Relaxed structures from a DFT study of these cases:
- a C vacancy with 3 N in place of 3 Si beside it near the interface of SiO2 on the polar faces of 4H-SiC
- a C vacancy near the interface of SiO2 on the polar faces of 4H-SiC

They can include metastable forms and reference structures, such as a clean host or a free molecule. Learned potentials proposed many of the starting structures, and made any amorphous part.

A periodic cell (C90H8N3O63Si117, charge -3), relaxed in r2SCAN:
281
Lattice="11.0972 0 0 -0.4268 11.089 0 -0.8096 0.6209 25.9901" pbc="T T T"
C 4.052 4.666 0.489
C 4.93 1.661 0.628
C 3.162 7.661 0.618
C 7.957 1.075 0.722
C 1.874 2.411 0.743
C 0.967 5.334 0.725
C 6.153 6.899 0.684
C 8.275 9.059 0.694
C 2.31 10.594 0.748
C 10.846 0.142 0.753
C 10.007 3.087 0.771
C 7.028 3.928 0.758
C 9.181 6.105 0.803
C 0.18 8.322 0.799
C 5.298 9.849 0.771
Si 3.614 2.925 1.226
Si 2.748 5.888 1.176
Si 6.593 2.211 1.338
Si 5.733 5.168 1.288
Si 4.871 8.121 1.335
Si 7.029 10.353 1.27
Si 1.454 0.693 1.385
Si 0.599 3.61 1.385
Si 8.732 4.358 1.384
Si -0.229 6.619 1.444
Si 7.85 7.354 1.356
Si 1.889 8.853 1.353
Si 9.982 9.531 1.386
Si 4.028 11.074 1.361
Si 9.63 1.398 1.49
C 3.605 2.932 3.136
C 2.745 5.884 3.116
C 6.59 2.19 3.209
C 0.611 3.641 3.25
C 8.735 4.401 3.244
C 5.721 5.159 3.171
C 7.872 7.354 3.229
C 4.872 8.11 3.206
C 1.9 8.842 3.234
C 7.034 10.343 3.176
C 4.027 11.069 3.226
C 1.466 0.699 3.256
C 9.607 1.418 3.313
C -0.224 6.609 3.29
C 10 9.554 3.261
Si 6.165 0.461 3.849
Si 5.292 3.435 3.812
Si 2.33 4.167 3.826
Si 4.441 6.384 3.835
Si 6.584 8.601 3.845
Si 3.183 1.212 3.868
Si 0.215 1.929 3.932
Si 8.306 2.673 3.871
Si 10.446 4.879 3.903
Si 7.431 5.629 3.865
Si 1.494 7.11 3.876
Si 9.577 7.839 3.909
Si 3.603 9.342 3.883
Si 0.618 10.063 3.909
Si 8.723 10.785 3.905
C 6.17 0.45 5.712
C 8.314 2.674 5.718
C 5.283 3.444 5.669
C 2.331 4.171 5.714
C 7.433 5.627 5.748
C 4.441 6.394 5.727
C 6.582 8.59 5.731
C 3.187 1.207 5.758
C 0.218 1.93 5.799
C 10.45 4.887 5.769
C 1.491 7.117 5.768
C 9.578 7.843 5.785
C 3.606 9.344 5.762
C 0.621 10.07 5.803
C 8.722 10.787 5.774
Si 6.558 2.211 6.281
Si 9.589 1.437 6.378
Si 3.612 2.936 6.391
Si 0.648 3.664 6.414
Si 8.733 4.389 6.382
Si 5.702 5.146 6.374
Si 2.76 5.874 6.413
Si -0.219 6.613 6.404
Si 7.853 7.355 6.398
Si 4.877 8.113 6.415
Si 1.917 8.843 6.436
Si 10.003 9.57 6.436
Si 7.001 10.302 6.392
Si 4.053 11.074 6.424
Si 1.503 0.709 6.46
C 6.546 2.25 8.055
C 9.586 1.422 8.236
C 3.611 2.927 8.236
C 8.754 4.387 8.231
C 5.684 5.148 8.235
C 0.655 3.649 8.294
C 2.759 5.865 8.31
C -0.216 6.621 8.271
C 7.849 7.361 8.269
C 4.889 8.12 8.314
C 1.922 8.848 8.329
C 10.004 9.573 8.318
C 7.004 10.318 8.265
C 4.067 11.071 8.284
C 1.514 0.707 8.371
Si 7.778 1.056 8.668
Si 6.988 3.902 8.832
Si -0.23 0.222 8.948
Si 10.031 3.125 8.881
Si 1.047 5.374 8.94
Si 9.151 6.127 8.869
Si 6.139 6.839 8.932
Si 0.202 8.341 8.937
Si 8.266 9.094 8.94
Si 1.99 2.461 8.986
Si 4.017 4.572 8.966
Si 3.195 7.586 8.955
Si 5.292 9.881 9.007
Si 2.433 10.576 9.001
Si 4.955 1.741 9.058
N 7.369 1.208 10.252
C 7.009 3.997 10.584
C 10.06 3.083 10.744
C 9.171 6.123 10.716
C 1.03 5.363 10.844
C 6.104 6.812 10.824
C 0.193 8.327 10.822
C 8.241 9.05 10.848
C -0.566 11.303 10.841
C 3.924 4.467 10.944
C 3.179 7.541 10.855
C 2.071 2.544 10.956
C 5.147 9.842 10.998
C 2.561 10.502 10.954
Si 8.664 4.319 11.12
C 8.002 0.764 11.261
Si 1.634 0.72 11.443
Si 5.765 4.962 11.398
Si -0.271 6.577 11.42
Si 7.846 7.26 11.421
Si 10.009 9.568 11.437
Si 0.606 3.643 11.492
Si 2.741 5.817 11.49
Si 4.874 8.036 11.519
Si 1.918 8.79 11.462
Si 9.702 1.453 11.624
N 3.359 3.146 11.617
N 3.975 10.664 11.64
Si 6.923 10.191 11.671
C 8.723 4.278 12.856
C 3.544 2.944 13.19
C 4.022 10.885 13.193
C 1.484 0.666 13.278
C 5.818 5.032 13.296
C -0.294 6.516 13.319
C 7.891 7.229 13.332
C 1.87 8.76 13.331
C 10.016 9.546 13.316
C 0.556 3.625 13.441
C 2.764 5.846 13.39
C 4.911 7.995 13.464
C 7.017 10.165 13.515
C 9.639 1.431 13.579
C 6.659 2.085 13.692
Si 3.209 1.134 13.773
Si 7.631 5.385 13.825
Si 8.31 2.822 13.936
Si 5.356 3.316 13.861
Si 10.168 4.77 13.876
Si 4.543 6.237 13.936
Si 1.402 7.044 13.924
Si 9.59 7.784 13.872
Si 0.635 10.034 13.895
Si 6.157 0.385 13.967
Si 2.251 4.171 14.018
Si 3.556 9.168 14.043
Si 8.73 10.748 14.02
Si 0.266 1.88 14.051
Si 6.65 8.439 14.074
C 8.74 4.425 15.186
O 3.087 1.045 15.447
H 1.236 7.116 15.373
O 5.184 3.553 15.532
O 9.571 7.911 15.515
O 0.75 10.233 15.545
O 4.733 6.139 15.59
O 5.401 11.229 15.591
O 0.564 1.691 15.715
O 2.025 4.428 15.674
O 7.004 8.428 15.722
O 3.317 8.885 15.687
O 8.744 10.46 15.659
Si 1.692 0.567 16.164
Si 8.501 8.937 16.177
H 8.741 4.52 16.268
Si 5.091 4.834 16.484
H 10.407 1.629 17.047
Si 6.127 0.604 17.085
Si 2.367 5.079 17.11
Si 3.067 8.171 17.12
O 7.368 1.644 17.245
O 2.383 6.696 17.153
O 3.849 4.567 17.505
O 6.254 5.135 17.587
O 4.825 1.346 17.743
O 4.518 8.079 17.836
O 8.783 8.896 17.752
O 1.391 11.493 17.782
O 9.965 1.428 17.888
O 6.041 10.327 17.922
O 2.09 9.037 18.094
Si 8.543 2.042 18.285
O 1.457 4.498 18.334
O 8.677 3.664 18.453
O 8.933 6.389 18.668
Si 5.565 8.971 18.663
Si 8.4 7.899 18.945
Si 1.509 10.304 18.901
Si 4.544 2.12 19.133
O 6.789 7.995 19.088
Si 5.86 4.933 19.179
O 2.991 2.534 19.318
O 5.487 3.379 19.4
Si 8.671 4.967 19.413
Si 1.871 3.635 19.649
O 0.061 10.047 19.589
O 8.125 1.381 19.716
H 4.836 5.843 19.68
O 4.846 9.446 20.03
O 7.204 5.133 20.075
O 0.53 2.904 20.206
O 2.503 10.605 20.178
O 4.976 1.075 20.286
O 9.116 8.473 20.271
O 9.774 4.767 20.577
Si 4.056 10.684 20.677
Si -0.989 9.653 20.755
O 2.402 4.6 20.876
Si 8.634 1.1 21.213
O 9.206 10.907 21.246
Si -0.54 3.527 21.263
O 9.502 2.393 21.693
O 1.038 6.665 21.74
O -0.177 9.031 22.021
O 7.323 0.886 22.164
Si 1.617 5.205 22.164
O 4.503 10.622 22.239
O 0.362 4.185 22.468
Si 0.211 7.644 22.733
Si 5.601 11.512 23.051
O 9.968 6.83 23.19
O 2.498 5.464 23.5
O 5.196 1.578 23.786
O 1.166 7.927 24.013
O 8.828 4.501 24.089
O 4.149 3.729 24.222
O 9.76 2.074 24.312
O 5.046 6.039 24.282
O 3.931 8.237 24.26
O 6.667 8.284 24.263
O 2.358 10.15 24.319
O 8.701 10.416 24.321
O 6.158 10.688 24.31
O -0.01 11.286 24.317
O 2.618 1.62 24.353
Si 9.587 5.919 24.468
Si 3.666 5.194 24.604
Si 4.08 2.228 24.741
Si 5.309 7.554 24.816
Si 2.435 8.599 24.766
Si 7.314 9.703 24.839
Si 1.487 11.36 24.903
Si 9.625 11.666 24.887
Si 8.791 3.163 25.044
O 7.436 2.182 25.305
O -0.098 5.711 25.277
O 8.546 6.813 25.339
H 0.972 3.037 25.64
H 6.252 4.538 25.655
H -0.651 8.897 25.694
H 4.455 10.48 25.669

A periodic cell (C90H8N3O63Si117, charge -2, net moment 1 μB), relaxed in r2SCAN:
281
Lattice="11.0972 0 0 -0.4268 11.089 0 -0.8096 0.6209 25.9901" pbc="T T T"
C 4.065 4.648 0.504
C 4.944 1.646 0.647
C 3.174 7.642 0.625
C 7.972 1.058 0.737
C 0.981 5.318 0.734
C 6.165 6.878 0.698
C 8.284 9.044 0.699
C 10.861 0.128 0.762
C 1.895 2.396 0.762
C 10.025 3.069 0.785
C 7.043 3.909 0.774
C 9.195 6.088 0.814
C 0.192 8.306 0.808
C 5.314 9.831 0.784
C 2.326 10.577 0.761
Si 3.635 2.91 1.243
Si 2.763 5.87 1.184
Si 5.746 5.145 1.3
Si 4.885 8.101 1.341
Si 7.043 10.337 1.28
Si 1.469 0.676 1.392
Si 6.608 2.192 1.352
Si 0.617 3.594 1.393
Si 8.748 4.339 1.393
Si -0.214 6.603 1.449
Si 7.862 7.338 1.359
Si 1.903 8.835 1.357
Si 9.993 9.517 1.388
Si 4.044 11.057 1.372
Si 9.646 1.381 1.5
C 2.765 5.862 3.133
C 6.61 2.169 3.23
C 3.633 2.914 3.163
C 5.74 5.131 3.194
C 7.887 7.337 3.239
C 4.89 8.088 3.22
C 1.917 8.823 3.241
C 7.048 10.327 3.191
C 4.046 11.05 3.243
C 1.484 0.683 3.266
C 9.623 1.402 3.329
C 0.634 3.624 3.264
C 8.752 4.38 3.259
C -0.206 6.591 3.298
C 10.014 9.539 3.268
Si 5.323 3.405 3.849
Si 2.355 4.144 3.838
Si 4.462 6.359 3.845
Si 6.184 0.445 3.867
Si 3.2 1.194 3.875
Si 0.232 1.911 3.939
Si 8.322 2.652 3.888
Si 10.465 4.861 3.906
Si 7.449 5.611 3.869
Si 1.513 7.09 3.878
Si 9.594 7.821 3.907
Si 6.602 8.588 3.854
Si 3.62 9.321 3.885
Si 0.634 10.046 3.907
Si 8.737 10.768 3.914
C 6.186 0.434 5.742
C 8.331 2.654 5.745
C 5.33 3.4 5.733
C 2.364 4.144 5.736
C 4.47 6.362 5.748
C 6.601 8.583 5.748
C 3.204 1.189 5.768
C 0.234 1.912 5.808
C 10.472 4.867 5.776
C 7.454 5.611 5.757
C 1.513 7.094 5.773
C 9.596 7.826 5.784
C 3.623 9.32 5.768
C 0.639 10.052 5.802
C 8.734 10.774 5.79
Si 9.604 1.421 6.395
Si 6.612 2.159 6.361
Si 3.642 2.905 6.414
Si 0.672 3.644 6.411
Si 8.754 4.376 6.378
Si 5.737 5.117 6.391
Si 2.783 5.852 6.418
Si -0.2 6.597 6.398
Si 7.872 7.344 6.39
Si 4.896 8.09 6.41
Si 1.93 8.823 6.431
Si 10.02 9.554 6.426
Si 7.015 10.301 6.422
Si 4.061 11.052 6.417
Si 1.518 0.691 6.455
C 6.638 2.154 8.185
C 8.769 4.382 8.238
C 9.617 1.418 8.25
C 3.656 2.892 8.278
C 0.687 3.642 8.29
C 5.729 5.11 8.277
C 2.782 5.842 8.318
C -0.201 6.607 8.267
C 7.861 7.352 8.26
C 4.897 8.087 8.31
C 1.929 8.829 8.323
C 10.013 9.564 8.301
C 7.002 10.307 8.313
C 4.066 11.05 8.277
C 1.53 0.695 8.366
Si 7.03 3.847 8.814
Si 9.165 6.131 8.848
Si 7.893 0.969 8.896
Si 10.071 3.129 8.867
Si 1.065 5.367 8.942
Si 6.159 6.824 8.923
Si 0.204 8.333 8.925
Si 8.28 9.083 8.928
Si -0.635 11.3 8.93
Si 2.004 2.445 8.997
Si 4.032 4.556 8.989
Si 3.197 7.57 8.953
Si 5.271 9.84 8.989
Si 2.427 10.558 8.991
Si 4.985 1.683 9.058
C 10.083 3.126 10.725
C 7.015 3.637 10.667
C 9.125 6.126 10.696
C 7.793 1.134 10.798
C 1.031 5.378 10.843
C 6.123 6.736 10.81
C 3.176 7.545 10.847
C 0.162 8.331 10.806
C 8.205 9.127 10.814
C -0.619 11.329 10.81
C 2.525 10.508 10.931
C 2.061 2.552 10.959
C 3.924 4.45 10.963
C 5.121 9.852 10.954
N 6.738 2.201 11.054
Si 8.712 4.323 11.136
Si 1.591 0.731 11.428
Si 5.75 4.905 11.442
Si -0.289 6.584 11.413
Si 7.83 7.311 11.407
Si 9.981 9.596 11.412
Si 9.568 1.485 11.481
Si 0.613 3.663 11.497
Si 2.74 5.829 11.501
Si 4.873 8.031 11.499
Si 1.895 8.793 11.45
Si 6.893 10.441 11.471
N 3.36 3.135 11.627
N 3.936 10.636 11.618
C 8.691 4.315 12.863
C 3.518 2.965 13.211
C 3.993 10.916 13.169
C 1.446 0.685 13.251
C 5.799 5.051 13.319
C -0.321 6.546 13.303
C 7.871 7.282 13.294
C 1.846 8.785 13.311
C 9.989 9.581 13.281
C 6.997 10.305 13.342
C 0.535 3.656 13.434
C 2.751 5.872 13.396
C 4.9 8.039 13.42
C 9.569 1.478 13.455
Si 3.168 1.155 13.761
Si 7.614 5.438 13.829
Si 9.567 7.83 13.848
C 6.62 2.153 13.859
Si 10.149 4.805 13.876
Si 4.532 6.289 13.939
Si 1.378 7.074 13.914
Si 0.604 10.056 13.875
Si 8.696 10.81 13.939
Si 6.127 0.442 13.959
Si 0.209 1.899 13.985
Si 8.273 2.864 13.962
Si 5.31 3.356 13.953
Si 2.226 4.198 14.039
Si 6.635 8.547 13.957
Si 3.534 9.204 14.02
C 8.736 4.482 15.188
O 3.027 1.07 15.428
H 1.193 7.148 15.357
O 9.524 7.967 15.485
O 0.712 10.248 15.521
O 0.478 1.69 15.649
O 5.072 3.649 15.588
O 4.729 6.233 15.586
O 6.964 8.566 15.599
O 8.708 10.533 15.581
O 5.381 11.186 15.566
O 2 4.46 15.687
O 3.296 8.907 15.654
Si 1.624 0.593 16.139
Si 8.456 9.016 16.121
H 8.742 4.589 16.268
Si 5.046 4.947 16.524
H 10.347 1.645 17.017
Si 6.099 0.599 17.06
Si 2.312 5.144 17.124
O 2.299 6.762 17.126
Si 3.029 8.217 17.101
O 7.336 1.642 17.235
O 3.806 4.709 17.546
O 6.226 5.23 17.604
O 4.792 1.347 17.702
O 8.699 8.936 17.699
O 1.745 0.455 17.756
O 4.476 8.093 17.821
O 9.928 1.448 17.869
O 6.008 10.329 17.906
O 2.073 9.113 18.061
Si 8.506 2.06 18.274
O 1.414 4.538 18.339
O 8.638 3.687 18.421
O 8.902 6.417 18.637
Si 5.523 8.982 18.656
Si 8.361 7.928 18.905
Si 1.477 10.363 18.884
Si 4.535 2.141 19.089
O 6.75 8.006 19.073
Si 5.854 4.964 19.195
O 2.987 2.574 19.267
O 5.491 3.396 19.327
Si 8.661 4.989 19.388
Si 1.86 3.657 19.638
O 0.041 10.078 19.581
O 8.109 1.406 19.712
H 4.83 5.844 19.745
O 4.801 9.466 20.015
O 7.206 5.144 20.079
O 4.972 1.107 20.25
O 0.533 2.908 20.201
O 9.09 8.51 20.219
O 2.479 10.67 20.151
O 9.783 4.779 20.532
Si 10.087 9.67 20.74
Si 4.034 10.725 20.655
O 2.402 4.608 20.872
Si 8.624 1.122 21.208
Si -0.544 3.543 21.244
O 9.192 10.925 21.245
O 9.492 2.417 21.685
O 1.05 6.678 21.743
O -0.208 9.023 22.002
O 7.317 0.904 22.164
Si 1.618 5.213 22.162
O 4.483 10.663 22.218
O 0.351 4.203 22.454
Si 0.208 7.651 22.727
Si 5.601 11.513 23.046
O 9.978 6.821 23.2
O 2.499 5.458 23.505
O 5.214 1.567 23.82
O 1.163 7.944 24.01
O 8.844 4.488 24.106
O 4.145 3.714 24.233
O 9.778 2.058 24.317
O 5.054 6.017 24.296
O 3.942 8.216 24.269
O 6.681 8.258 24.281
O 2.388 10.142 24.338
O 8.709 10.403 24.331
O 6.16 10.656 24.286
O 0.005 11.259 24.332
O 2.625 1.609 24.372
Si 9.605 5.906 24.476
Si 3.668 5.181 24.607
Si 4.087 2.216 24.757
Si 5.319 7.532 24.825
Si 2.444 8.586 24.767
Si 7.319 9.688 24.837
Si 1.502 11.344 24.914
Si 9.638 11.649 24.891
Si 8.81 3.145 25.052
O 7.458 2.159 25.323
O -0.078 5.697 25.287
O 8.567 6.797 25.354
H 1.001 3.026 25.658
H 6.263 4.518 25.67
H -0.637 8.88 25.703
H 4.472 10.464 25.682

A periodic cell (C90H8N3O63Si117, charge -2, net moment 1 μB), relaxed in r2SCAN:
281
Lattice="11.0972 0 0 -0.4268 11.089 0 -0.8096 0.6209 25.9901" pbc="T T T"
C 4.054 4.623 0.506
C 4.923 1.622 0.646
C 3.162 7.611 0.627
C 7.953 1.028 0.736
C 0.966 5.288 0.737
C 6.152 6.848 0.702
C 8.266 9.013 0.702
C 10.842 0.095 0.767
C 1.876 2.368 0.761
C 10.006 3.039 0.79
C 7.026 3.877 0.778
C 9.176 6.053 0.818
C 0.17 8.272 0.803
C 5.296 9.8 0.78
C 2.307 10.545 0.757
Si 3.616 2.885 1.242
Si 2.747 5.84 1.183
Si 5.732 5.115 1.305
Si 4.871 8.069 1.34
Si 1.882 8.803 1.347
Si 7.024 10.307 1.278
Si 1.449 0.647 1.387
Si 6.589 2.162 1.354
Si 0.597 3.565 1.397
Si 8.729 4.305 1.402
Si -0.234 6.569 1.448
Si 7.846 7.306 1.363
Si 9.973 9.484 1.388
Si 4.025 11.028 1.364
Si 9.624 1.351 1.503
C 2.743 5.828 3.126
C 6.586 2.138 3.232
C 3.61 2.886 3.16
C 5.72 5.095 3.197
C 7.865 7.303 3.242
C 4.87 8.051 3.214
C 1.889 8.787 3.227
C 7.026 10.297 3.188
C 4.023 11.019 3.232
C 1.455 0.654 3.259
C 9.592 1.373 3.332
C 0.606 3.594 3.268
C 8.724 4.345 3.269
C -0.234 6.555 3.296
C 9.988 9.506 3.264
Si 2.328 4.112 3.835
Si 4.44 6.319 3.84
Si 6.58 8.559 3.849
Si 6.161 0.415 3.862
Si 3.173 1.164 3.86
Si 0.199 1.881 3.938
Si 8.29 2.619 3.904
Si 5.299 3.371 3.854
Si 10.433 4.827 3.915
Si 7.425 5.578 3.877
Si 1.487 7.053 3.864
Si 9.571 7.79 3.905
Si 3.593 9.284 3.862
Si 0.609 10.014 3.893
Si 8.714 10.739 3.912
C 6.159 0.402 5.735
C 3.171 1.158 5.744
C 5.301 3.364 5.744
C 2.329 4.109 5.73
C 4.445 6.312 5.739
C 6.576 8.557 5.741
C 3.592 9.273 5.729
C 0.188 1.884 5.809
C 8.288 2.619 5.771
C 10.427 4.833 5.791
C 7.424 5.58 5.768
C 1.482 7.049 5.751
C 9.571 7.797 5.78
C 0.611 10.02 5.783
C 8.711 10.746 5.786
Si 1.481 0.665 6.428
Si 9.561 1.387 6.417
Si 6.566 2.117 6.392
Si 3.606 2.868 6.405
Si 0.636 3.613 6.411
Si 8.707 4.342 6.408
Si 5.714 5.076 6.408
Si 2.753 5.816 6.406
Si -0.229 6.565 6.392
Si 7.847 7.319 6.384
Si 4.865 8.045 6.373
Si 1.899 8.777 6.392
Si 9.998 9.526 6.418
Si 6.996 10.278 6.414
Si 4.023 11.004 6.37
C 6.559 2.102 8.233
C 4.867 8.031 8.249
C 4.015 10.972 8.204
C 1.487 0.677 8.318
C 9.559 1.388 8.289
C 3.611 2.856 8.265
C 0.647 3.616 8.287
C 8.705 4.344 8.286
C 5.71 5.065 8.314
C 2.752 5.808 8.305
C -0.233 6.578 8.26
C 7.838 7.335 8.251
C 1.89 8.77 8.265
C 9.995 9.542 8.294
C 6.99 10.294 8.303
Si 9.136 6.116 8.846
Si 10.037 3.106 8.876
Si 6.966 3.767 8.904
Si 1.035 5.344 8.935
Si 6.136 6.809 8.903
Si 3.173 7.544 8.923
Si 0.184 8.307 8.914
Si 8.264 9.068 8.918
Si 5.26 9.772 8.893
Si 2.355 10.5 8.892
Si -0.654 11.279 8.928
Si 7.82 0.958 8.96
Si 4.861 1.568 9.047
Si 1.965 2.418 8.981
Si 3.997 4.522 8.98
C 10.068 3.123 10.727
C 9.129 6.162 10.69
C 7.001 3.656 10.795
C 1.015 5.375 10.837
C 6.114 6.786 10.787
C 3.167 7.547 10.823
C 0.183 8.343 10.8
C 8.214 9.139 10.804
C 5.098 9.862 10.795
C 2.547 10.514 10.782
C -0.584 11.33 10.807
C 7.795 1.114 10.916
C 2.056 2.551 10.945
C 3.902 4.462 10.942
Si 8.735 4.368 11.122
N 3.996 10.87 11.094
Si 1.652 0.725 11.429
Si 5.724 4.982 11.4
Si -0.278 6.605 11.415
Si 7.828 7.339 11.399
Si 1.93 8.834 11.437
Si 10.003 9.605 11.406
Si 6.859 10.404 11.448
Si 9.605 1.464 11.47
N 6.912 2.259 11.515
Si 0.608 3.657 11.49
Si 2.724 5.845 11.483
Si 4.846 8.084 11.481
N 3.345 3.145 11.607
C 8.743 4.394 12.84
C 6.659 2.219 13.058
C 3.513 2.99 13.185
C 5.803 5.118 13.247
C 1.487 0.714 13.268
C -0.297 6.578 13.315
C 7.877 7.314 13.292
C 1.88 8.835 13.31
C 10.01 9.606 13.275
C 6.987 10.313 13.319
C 9.575 1.488 13.417
C 0.535 3.663 13.427
C 2.751 5.9 13.375
C 4.895 8.081 13.426
Si 5.312 3.403 13.71
Si 8.331 2.91 13.846
Si 7.617 5.474 13.797
Si 9.581 7.86 13.841
C 4.014 11.011 13.813
Si 6.137 0.491 13.89
Si 3.189 1.195 13.927
Si 10.179 4.837 13.878
Si 4.528 6.322 13.91
Si 1.41 7.127 13.919
Si 0.638 10.095 13.882
Si 8.699 10.822 13.907
Si 0.208 1.902 13.984
Si 2.225 4.223 14.01
Si 6.631 8.574 13.962
Si 3.559 9.296 14.091
C 8.687 4.448 15.158
O 5.38 3.494 15.383
H 1.239 7.166 15.371
O 6.444 0.824 15.481
O 4.769 6.089 15.537
O 9.53 7.987 15.477
O 0.762 10.301 15.53
O 8.736 10.571 15.547
O 2.841 1.405 15.568
O 1.969 4.49 15.646
O 6.984 8.616 15.606
O 0.311 1.667 15.659
O 3.271 8.805 15.674
Si 8.49 9.067 16.109
Si 1.536 0.671 16.195
H 8.652 4.484 16.244
Si 5.16 4.756 16.381
H 10.328 1.654 17.039
Si 6.269 0.884 17.061
Si 2.417 5.074 17.085
Si 3.047 8.201 17.14
O 2.475 6.681 17.191
O 3.888 4.44 17.344
O 7.41 1.945 17.482
O 6.306 5.079 17.488
O 4.88 1.518 17.666
O 8.822 9.037 17.676
O 6.037 10.474 17.706
O 1.702 0.447 17.799
O 4.507 8.222 17.831
O 10.005 1.496 17.944
O 2.021 9.06 18.072
O 1.517 4.531 18.324
Si 8.663 2.207 18.437
Si 5.608 9.142 18.541
O 8.883 3.822 18.554
O 9.017 6.558 18.722
O 6.817 8.127 18.918
Si 8.431 8.068 18.896
Si 1.498 10.346 18.901
Si 4.552 2.236 19.089
Si 5.897 5.025 19.092
O 2.98 2.568 19.316
O 5.441 3.52 19.431
Si 8.744 5.141 19.478
H 4.878 6.001 19.464
Si 1.88 3.688 19.663
O 0.096 10.107 19.678
O 8.233 1.514 19.839
O 5.003 9.634 19.95
O 7.221 5.265 20.003
O 2.578 10.653 20.104
O 5.017 1.188 20.225
O 0.498 3.037 20.222
O 9.033 8.695 20.251
Si 4.122 10.794 20.615
O 9.771 4.937 20.713
Si -0.986 9.753 20.821
O 2.437 4.654 20.881
Si 8.704 1.214 21.338
Si -0.527 3.66 21.327
O 9.301 11.042 21.38
O 1.062 6.717 21.75
O 9.53 2.535 21.803
O -0.234 9.028 22.064
O 7.37 0.965 22.247
Si 1.669 5.269 22.175
O 4.536 10.708 22.185
O 0.421 4.258 22.521
Si 0.193 7.645 22.754
Si 5.628 11.535 23.068
O 9.968 6.799 23.209
O 2.55 5.538 23.506
O 5.215 1.566 23.846
O 1.137 7.921 24.046
O 8.842 4.453 24.105
O 4.08 3.69 24.218
O 9.772 2.023 24.337
O 5.085 5.975 24.317
O 3.932 8.165 24.272
O 6.671 8.234 24.282
O 2.389 10.107 24.337
O 8.698 10.369 24.337
O 6.15 10.634 24.292
O -0.007 11.218 24.336
O 2.612 1.569 24.366
Si 9.594 5.874 24.479
Si 3.677 5.171 24.617
Si 4.062 2.197 24.759
Si 5.318 7.499 24.831
Si 2.439 8.551 24.774
Si 7.306 9.661 24.842
Si 1.493 11.305 24.911
Si 9.629 11.612 24.901
Si 8.799 3.115 25.057
O 7.444 2.132 25.324
O -0.091 5.664 25.291
O 8.544 6.753 25.356
H 0.981 3.003 25.657
H 6.253 4.488 25.675
H -0.666 8.842 25.699
H 4.456 10.431 25.678
